Relaxed structures: Pna21 CdP2(100) on Pbca ZnAs(100)

2 cells of CdP2(100) on 1 of ZnAs(100), with [011] along [010]; the film is strained by +1.7% and −4.4% in the plane and +1.4% along its normal. The learned potential PET-MAD placed the film on the substrate, for up to three pairs of terminations. DFT then relaxed up to 6 Å on each side of the interface, with the rest of the substrate held and the rest of the film rigid, and the same atoms of each slab alone.

The interface (32 As, 16 Cd, 32 P and 32 Zn atoms), relaxed in r2SCAN+rVV10:
112
Lattice="7.2148 0 0 0 7.5307 0 0 0 56" pbc="T T F"
As 6.649 0.799 7.449
As 4.177 4.56 7.444
Zn 0.923 2.309 8.548
Zn 2.693 6.079 8.54
Zn 6.116 4.926 8.849
Zn 4.716 1.163 8.859
As 3.153 3.084 9.12
As 0.464 6.848 9.121
As 6.699 3.058 10.505
As 4.129 6.817 10.503
Zn 0.83 0.99 11.13
Zn 2.783 4.752 11.128
Zn 4.444 2.757 11.461
Zn 6.385 6.522 11.458
As 3.075 0.784 12.095
As 0.539 4.55 12.094
As 6.681 0.765 13.334
As 4.141 4.53 13.334
Zn 0.836 2.761 13.891
Zn 2.771 6.526 13.891
Zn 4.444 1.005 14.331
Zn 6.379 4.77 14.331
As 3.074 3.001 14.888
As 0.534 6.766 14.888
As 6.681 3.001 16.164
As 4.141 6.766 16.164
Zn 0.836 1.005 16.721
Zn 2.771 4.77 16.721
Zn 4.444 2.761 17.162
Zn 6.379 6.526 17.162
As 3.074 0.765 17.718
As 0.534 4.53 17.718
As 6.681 0.765 18.995
As 4.141 4.53 18.995
Zn 0.836 2.761 19.552
Zn 2.771 6.526 19.552
Zn 4.444 1.005 19.992
Zn 6.379 4.77 19.992
As 3.074 3.001 20.549
As 0.534 6.766 20.549
As 6.681 3.001 21.825
As 4.141 6.766 21.825
Zn 0.836 1.005 22.382
Zn 2.771 4.77 22.382
Zn 4.444 2.761 22.823
Zn 6.379 6.526 22.823
As 3.074 0.765 23.379
As 0.534 4.53 23.379
As 6.661 0.749 24.654
As 4.162 4.514 24.652
Zn 0.81 2.747 25.192
Zn 2.789 6.509 25.188
Zn 4.417 0.993 25.666
Zn 6.408 4.771 25.664
As 3.04 3.007 26.183
As 0.57 6.782 26.193
As 6.729 2.965 27.48
As 4.099 6.718 27.485
Zn 2.767 4.674 28.043
Zn 0.836 0.912 28.074
Zn 4.493 2.905 28.447
Zn 6.324 6.68 28.463
As 3.194 0.869 28.957
As 0.413 4.659 28.951
Cd 6.989 0.786 30.453
Cd 3.695 4.455 30.451
P 0.043 3.456 30.984
P 3.332 7.159 30.988
P 5.164 0.116 32.101
P 1.653 0.312 32.221
P 1.803 3.9 32.175
P 5.498 4.045 32.178
P 5.69 5.885 33.316
P 2.131 2.091 33.374
Cd 4.68 2.064 33.688
Cd 1.037 5.84 33.709
Cd 1.033 2.095 35.632
Cd 4.641 5.86 35.632
P 5.703 2.088 36.005
P 2.096 5.854 36.005
P 1.641 0.127 37.193
P 5.344 0.296 37.152
P 5.249 3.893 37.193
P 1.737 4.062 37.152
P 3.489 3.573 38.381
P 7.097 7.338 38.381
Cd 3.491 0.984 38.773
Cd 7.099 4.75 38.773
Cd 7.096 0.988 40.628
Cd 3.488 4.753 40.628
P 7.093 3.573 41.019
P 3.486 7.338 41.019
P 5.247 0.126 42.206
P 1.639 3.892 42.206
P 1.735 0.303 42.251
P 5.342 4.068 42.251
P 2.102 2.092 43.399
P 5.709 5.857 43.399
Cd 4.646 2.1 43.767
Cd 1.039 5.865 43.767
Cd 1.021 2.077 45.669
Cd 4.628 5.842 45.669
P 5.706 2.074 46.045
P 2.099 5.84 46.045
P 1.552 0.09 47.23
P 5.407 0.254 47.192
P 5.159 3.856 47.23
P 1.799 4.019 47.192
Cd 3.421 1.248 48.38
Cd 7.028 5.014 48.38
P 7.094 0.007 48.597
P 3.487 3.773 48.597

The strained slab of Pna21 CdP2(100) alone (16 Cd and 32 P atoms), relaxed in r2SCAN+rVV10:
48
Lattice="7.2148 0 0 0 7.5307 0 0 0 32" pbc="T T F"
P 3.551 0.039 7.071
P 7.158 3.805 7.071
Cd 7.077 1.282 7.282
Cd 3.47 5.047 7.282
P 5.224 0.102 8.45
P 1.617 3.867 8.45
P 1.844 0.254 8.466
P 5.451 4.019 8.466
P 2.114 2.067 9.641
P 5.721 5.832 9.641
Cd 4.661 2.076 10.008
Cd 1.054 5.841 10.008
Cd 1.062 2.092 11.931
Cd 4.67 5.857 11.931
P 5.732 2.085 12.303
P 2.125 5.85 12.303
P 1.67 0.124 13.491
P 5.373 0.293 13.45
P 5.278 3.889 13.491
P 1.765 4.059 13.45
P 3.518 3.569 14.679
P 7.126 7.335 14.679
Cd 3.52 0.981 15.071
Cd 7.128 4.746 15.071
Cd 7.124 0.985 16.927
Cd 3.517 4.75 16.927
P 7.122 3.57 17.318
P 3.514 7.335 17.318
P 5.275 0.123 18.504
P 1.764 0.3 18.549
P 1.668 3.888 18.504
P 5.371 4.065 18.549
P 2.13 2.089 19.697
P 5.738 5.854 19.697
Cd 4.675 2.096 20.065
Cd 1.068 5.862 20.065
Cd 1.05 2.073 21.968
Cd 4.657 5.839 21.968
P 5.735 2.071 22.344
P 2.128 5.836 22.344
P 1.581 0.087 23.528
P 5.436 0.25 23.491
P 5.188 3.852 23.528
P 1.828 4.016 23.491
Cd 3.449 1.245 24.678
Cd 7.057 5.011 24.678
P 7.123 0.004 24.895
P 3.515 3.769 24.895
